Relaxed structures: Cu(111) on MgF2(110) (rutile structure)

The metal film is strained to fit the substrate, and the learned potential PET-MAD placed it. DFT then relaxed the substrate's upper half and the film's two nearest planes, with the rest of the film rigid.

The substrate's slab alone (36 F and 18 Mg atoms), relaxed in r2SCAN+rVV10:
54
Lattice="-6.5114 0 0 0 -9.1146 0 0 0 28.3339" pbc="T T F"
F -3.255 -6.081 5.5
F -3.255 -3.042 5.5
F -3.255 -0.004 5.5
Mg -3.253 -7.6 6.635
Mg -3.253 -4.561 6.635
Mg -3.253 -1.523 6.635
F -5.281 -7.599 6.673
F -1.224 -7.599 6.669
F -5.281 -4.56 6.673
F -1.224 -4.56 6.669
F -5.281 -1.522 6.673
F -1.224 -1.522 6.669
Mg -6.509 -6.079 6.85
Mg -6.509 -3.041 6.85
Mg -6.509 -0.003 6.85
F -3.253 -6.079 8.052
F -3.253 -3.04 8.052
F -3.253 -0.002 8.052
F -6.511 -6.077 8.767
F -6.511 -3.039 8.767
F -6.511 0 8.767
F -4.54 -7.596 10.04
F -1.971 -7.596 10.04
Mg 0 -7.596 10.04
Mg -3.256 -6.076 10.04
F -4.54 -4.557 10.04
F -1.971 -4.557 10.04
Mg 0 -4.557 10.04
Mg -3.256 -3.038 10.04
F -4.54 -1.519 10.04
F -1.971 -1.519 10.04
Mg 0 -1.519 10.04
Mg -3.256 0 10.04
F 0 -6.077 11.314
F 0 -3.039 11.314
F 0 0 11.314
F -3.253 -6.079 12.028
F -3.253 -3.04 12.028
F -3.253 -0.002 12.028
Mg -6.507 -6.079 13.231
Mg -6.507 -3.041 13.231
Mg -6.507 -0.003 13.231
F -5.28 -7.599 13.408
Mg -3.252 -7.6 13.445
F -1.223 -7.598 13.411
F -5.28 -4.56 13.408
Mg -3.252 -4.561 13.445
F -1.223 -4.56 13.411
F -5.28 -1.522 13.408
Mg -3.252 -1.523 13.445
F -1.223 -1.522 13.411
F -3.253 -6.081 14.579
F -3.253 -3.043 14.579
F -3.253 -0.004 14.579

The strained film alone (44 Cu atoms), relaxed in r2SCAN+rVV10:
44
Lattice="-6.5114 0 0 0 -9.1146 0 0 0 28.3339" pbc="T T F"
Cu -0.069 -8.817 16.869
Cu -4.213 -7.988 16.869
Cu -1.845 -7.16 16.869
Cu -5.989 -6.331 16.869
Cu -3.621 -5.502 16.869
Cu -1.253 -4.674 16.869
Cu -5.397 -3.845 16.869
Cu -3.029 -3.017 16.869
Cu -0.661 -2.188 16.869
Cu -4.805 -1.36 16.869
Cu -2.437 -0.531 16.869
Cu -1.509 -8.565 18.924
Cu -5.653 -7.736 18.924
Cu -3.285 -6.907 18.924
Cu -0.917 -6.079 18.924
Cu -5.061 -5.25 18.924
Cu -2.693 -4.422 18.924
Cu -0.325 -3.593 18.924
Cu -4.469 -2.764 18.924
Cu -2.101 -1.936 18.924
Cu -6.245 -1.107 18.924
Cu -3.877 -0.279 18.924
Cu -2.945 -8.311 20.988
Cu -0.577 -7.482 20.988
Cu -4.72 -6.654 20.988
Cu -2.353 -5.825 20.988
Cu -6.496 -4.997 20.988
Cu -4.128 -4.168 20.988
Cu -1.761 -3.339 20.988
Cu -5.904 -2.511 20.988
Cu -3.536 -1.682 20.988
Cu -1.169 -0.854 20.988
Cu -5.312 -0.025 20.988
Cu -0.182 -8.863 23.044
Cu -4.326 -8.035 23.044
Cu -1.958 -7.206 23.044
Cu -6.102 -6.378 23.044
Cu -3.734 -5.549 23.044
Cu -1.366 -4.72 23.044
Cu -5.51 -3.892 23.044
Cu -3.142 -3.063 23.044
Cu -0.774 -2.235 23.044
Cu -4.918 -1.406 23.044
Cu -2.55 -0.577 23.044
